Relaxed crystal structures

RbSr2AsI2 (P-6m2), relaxed in r2SCAN:
{"group": "P-6m2", "cell": {"a": 4.54, "c": 13.397}, "sites": [["Rb", "1a", 0, 0, 0], ["Sr", "2h", "1/3", "2/3", 0.371], ["As", "1f", "2/3", "1/3", 0.5], ["I", "2i", "2/3", "1/3", 0.1846]]}

RbSr2AsI2 (P-3m1), relaxed in r2SCAN:
{"group": "P-3m1", "cell": {"a": 4.697, "c": 12.49}, "sites": [["Rb", "1a", 0, 0, 0], ["I", "2d", "1/3", "2/3", 0.191], ["Sr", "2d", "2/3", "1/3", 0.3774], ["As", "1b", 0, 0, 0.5]]}

RbSr2AsI2 (P63/mmc), relaxed in r2SCAN:
{"group": "P6_3/mmc", "cell": {"a": 4.688, "c": 25.108}, "sites": [["Rb", "2b", 0, 0, 0.25], ["I", "4f", "2/3", "1/3", 0.154], ["Sr", "4f", "1/3", "2/3", 0.0611], ["As", "2a", 0, 0, 0]]}

RbSr2AsI2 (Pmmn), relaxed in r2SCAN:
{"group": "Pmmn", "origin": 1, "cell": {"a": 4.666, "b": 6.75, "c": 15.193}, "sites": [["As", "2a", 0, 0, 0.0802], ["Sr", "2b", 0, 0.5, 0.0559], ["Sr", "2b", 0, 0.5, 0.795], ["I", "2a", 0, 0, 0.7592], ["I", "2a", 0, 0, 0.3879], ["Rb", "2b", 0, 0.5, 0.4227]]}

RbSr2AsI2 (C2/m), relaxed in r2SCAN:
{"group": "C2/m", "cell": {"a": 21.022, "b": 4.513, "c": 14.285, "beta": 123.33}, "sites": [["As", "4i", 0.3543, 0, 0.1334], ["Sr", "4i", 0.3246, 0.5, 0.964], ["Sr", "4i", 0.3769, 0.5, 0.2848], ["I", "4i", 0.2778, 0, 0.7268], ["Rb", "4i", 0.5517, 0, 0.2721], ["I", "2b", 0, 0.5, 0], ["I", "2d", 0, 0.5, 0.5]]}

RbSr2AsI2 (C2/m), relaxed in r2SCAN:
{"group": "C2/m", "cell": {"a": 21.206, "b": 4.71, "c": 10.042, "beta": 104.47}, "sites": [["As", "4i", 0.3253, 0, 0.1666], ["Sr", "4i", 0.3232, 0.5, 0.9581], ["Sr", "4i", 0.3299, 0.5, 0.3664], ["I", "4i", 0.331, 0, 0.6504], ["Rb", "4i", 0.4915, 0, 0.2443], ["I", "2a", 0, 0, 0], ["I", "2c", 0, 0, 0.5]]}

RbSr2AsI2 (P-3m1), relaxed in r2SCAN:
{"group": "P-3m1", "cell": {"a": 4.699, "c": 162.426}, "sites": [["As", "1a", 0, 0, 0], ["Sr", "2d", "1/3", "2/3", 0.0094], ["I", "2d", "2/3", "1/3", 0.0238], ["Sr", "2c", 0, 0, 0.0382], ["As", "2d", "1/3", "2/3", 0.0477], ["Sr", "2d", "2/3", "1/3", 0.0571], ["I", "2c", 0, 0, 0.0715], ["Sr", "2d", "1/3", "2/3", 0.0859], ["As", "2d", "2/3", "1/3", 0.0953], ["Sr", "2c", 0, 0, 0.1047], ["I", "2d", "1/3", "2/3", 0.1191], ["Sr", "2d", "2/3", "1/3", 0.1335], ["As", "2c", 0, 0, 0.143], ["Sr", "2d", "1/3", "2/3", 0.1524], ["I", "2d", "2/3", "1/3", 0.1668], ["Sr", "2c", 0, 0, 0.1812], ["As", "2d", "1/3", "2/3", 0.1906], ["Sr", "2d", "2/3", "1/3", 0.2], ["I", "2c", 0, 0, 0.2144], ["Sr", "2d", "1/3", "2/3", 0.2288], ["As", "2d", "2/3", "1/3", 0.2383], ["Sr", "2c", 0, 0, 0.2477], ["I", "2d", "1/3", "2/3", 0.2621], ["Sr", "2d", "2/3", "1/3", 0.2765], ["As", "2c", 0, 0, 0.2859], ["Sr", "2d", "1/3", "2/3", 0.2953], ["I", "2d", "2/3", "1/3", 0.3097], ["Rb", "2c", 0, 0, 0.3243], ["I", "2d", "1/3", "2/3", 0.339], ["Rb", "2d", "2/3", "1/3", 0.3536], ["I", "2c", 0, 0, 0.3683], ["Rb", "2d", "1/3", "2/3", 0.3829], ["I", "2d", "2/3", "1/3", 0.3975], ["Rb", "2c", 0, 0, 0.4122], ["I", "2d", "1/3", "2/3", 0.4268], ["Rb", "2d", "2/3", "1/3", 0.4414], ["I", "2c", 0, 0, 0.4561], ["Rb", "2d", "1/3", "2/3", 0.4707], ["I", "2d", "2/3", "1/3", 0.4854], ["Rb", "1b", 0, 0, 0.5]]}

RbSr2AsI2 (P3), relaxed in r2SCAN:
{"group": "P3", "cell": {"a": 9.224, "c": 41.285}, "sites": [["I", "3d", 0.7032, 0.013, 0], ["Sr", "1a", 0, 0, 0.0631], ["Sr", "3d", 0.5037, 0.0018, 0.0679], ["As", "1c", "2/3", "1/3", 0.1035], ["As", "3d", 0.1637, 0.3309, 0.1028], ["Sr", "1b", "1/3", "2/3", 0.142], ["Sr", "3d", 0.8354, 0.6697, 0.1424], ["I", "1a", 0, 0, 0.1974], ["I", "3d", 0.4998, -0.0003, 0.197], ["Sr", "1c", "2/3", "1/3", 0.2572], ["Sr", "3d", 0.1668, 0.3336, 0.2573], ["As", "1b", "1/3", "2/3", 0.2934], ["As", "3d", 0.8333, 0.6666, 0.2933], ["Sr", "1a", 0, 0, 0.3327], ["Sr", "3d", 0.5, 0, 0.3327], ["I", "1c", "2/3", "1/3", 0.3876], ["I", "3d", 0.1668, 0.3333, 0.3875], ["Sr", "1b", "1/3", "2/3", 0.4477], ["Sr", "3d", 0.8324, 0.6662, 0.4477], ["As", "1a", 0, 0, 0.4835], ["As", "3d", 0.5016, -0.0005, 0.4838], ["Sr", "1c", "2/3", "1/3", 0.5236], ["Sr", "3d", 0.1612, 0.3324, 0.523], ["I", "1b", "1/3", "2/3", 0.5825], ["I", "3d", 0.8598, 0.6651, 0.5771], ["Rb", "3d", 0.3355, -0.0338, 0.6415], ["I", "3d", 0.6717, 0.0043, 0.6956], ["Rb", "1a", 0, 0, 0.7446], ["Rb", "1b", "1/3", "2/3", 0.7446], ["Rb", "1c", "2/3", "1/3", 0.7444], ["I", "3d", 0.334, -0.0007, 0.797], ["Rb", "3d", 0.6693, 0.0011, 0.8458], ["I", "1a", 0, 0, 0.899], ["I", "1b", "1/3", "2/3", 0.8977], ["I", "1c", "2/3", "1/3", 0.8982], ["Rb", "3d", 0.3387, -0.0033, 0.9473]]}

RbSr2AsI2 (R-3m), relaxed in r2SCAN:
{"group": "R-3m", "cell": {"a": 4.678, "c": 37.929}, "sites": [["As", "3a", 0, 0, 0], ["Rb", "3b", 0, 0, 0.5], ["Sr", "6c", 0, 0, 0.3739], ["I", "6c", 0, 0, 0.2306]]}

NaSr2AsI2 (P-3m1), relaxed in r2SCAN:
{"group": "P-3m1", "cell": {"a": 4.607, "c": 11.563}, "sites": [["Na", "1a", 0, 0, 0], ["I", "2d", "1/3", "2/3", 0.1596], ["Sr", "2d", "2/3", "1/3", 0.3652], ["As", "1b", 0, 0, 0.5]]}

NaSr2AsI2 (Pmmn), relaxed in r2SCAN:
{"group": "Pmmn", "origin": 1, "cell": {"a": 4.605, "b": 6.471, "c": 14.269}, "sites": [["As", "2a", 0, 0, 0.0875], ["Sr", "2b", 0, 0.5, 0.0593], ["Sr", "2b", 0, 0.5, 0.7777], ["I", "2a", 0, 0, 0.7327], ["I", "2a", 0, 0, 0.4167], ["Na", "2b", 0, 0.5, 0.4243]]}
